Relaxed structures: In0.3125Ga0.6875As/In0.3125Al0.5Ga0.1875As on In0.25Ga0.75As(001)

Each layer is strained to the substrate's lattice, and an alloy is one quasirandom cell.

A superlattice of the two layers (Al10As48Ga20In18), relaxed in r2SCAN:
96
Lattice="8.1459 0 0 0 8.1459 0 0 0 34.9165" pbc="T T T"
In 0.027 4.085 0.831
Ga 4.044 4.091 0.826
In 0.035 8.125 0.764
In 4.043 8.13 0.763
As 6.014 4.18 2.255
As 6.112 8.036 2.302
As 2.039 0.021 2.423
As 2.128 4.051 2.372
In 6.096 2.046 3.736
Ga 6.093 6.098 3.739
Ga 2.056 2.046 3.805
Ga 2.053 6.1 3.757
As 4.091 6.11 5.147
As 8.128 6.095 5.123
As 0.077 2.044 5.239
As 4.001 2.033 5.264
Ga 4.078 4.106 6.567
Ga 8.14 4.104 6.566
Ga 4.077 8.11 6.569
Ga 8.14 8.109 6.566
As 2.038 4.171 7.905
As 2.048 8.043 7.918
As 6.107 4.073 7.967
As 6.093 8.144 7.98
In 2.056 2.041 9.385
Ga 6.086 2.045 9.381
Ga 2.054 6.099 9.364
Ga 6.091 6.1 9.367
As 0.01 6.121 10.69
As 8.046 2.013 10.811
As 4.061 6.037 10.78
As 4.168 2.115 10.902
In 0.006 4.109 12.308
Ga 4.077 4.116 12.303
In 0.004 8.097 12.368
In 4.074 8.107 12.37
As 2.134 4.083 13.811
As 6.017 4.181 13.766
As 6.115 8.037 13.952
As 2.037 8.141 13.991
Ga 2.06 2.097 15.272
In 6.096 2.095 15.311
Ga 6.093 6.045 15.313
Ga 2.058 6.053 15.301
As 0.121 2.152 16.746
As 4.083 6.01 16.704
As 8.142 5.988 16.673
As 3.958 2.127 16.778
Ga 0.029 4.088 18.218
Al 4.052 4.085 18.198
In 0.027 8.126 18.179
In 4.052 8.123 18.221
As 6.096 3.986 19.566
As 2.06 4.2 19.617
As 6.123 0.106 19.761
As 2.027 8.03 19.814
Ga 6.093 2.098 21.15
In 2.059 2.094 21.156
Al 2.057 6.06 21.203
In 6.091 6.065 21.151
As 8.05 2.15 22.598
As 0.086 5.997 22.614
As 4.171 2.05 22.688
As 3.991 6.104 22.705
Al 4.079 0.007 24.08
In 8.142 0.006 24.067
Al 4.078 4.072 24.069
Al 8.14 4.07 24.071
As 2.034 4.059 25.439
As 6.11 4.093 25.445
As 2.132 0.008 25.569
As 6.017 8.141 25.573
Al 2.047 2.078 26.875
Ga 6.096 2.088 26.88
Al 2.05 6.063 26.88
Al 6.097 6.073 26.887
As 0.008 2.113 28.239
As 8.136 6.032 28.242
As 4.06 2.148 28.255
As 4.083 5.996 28.258
In 4.076 0.004 29.722
Al 4.076 4.069 29.742
Ga 8.137 4.068 29.71
In 8.137 0.003 29.776
As 6.11 3.989 31.123
As 2.031 4.153 31.096
As 2.061 8.052 31.328
As 6.079 0.103 31.35
In 2.053 2.1 32.706
Ga 6.085 2.112 32.717
Al 2.053 6.035 32.663
In 6.085 6.05 32.725
As 8.048 2.064 34.147
As 0.125 6.074 34.11
As 4.159 2.162 34.241
As 3.94 5.981 34.205
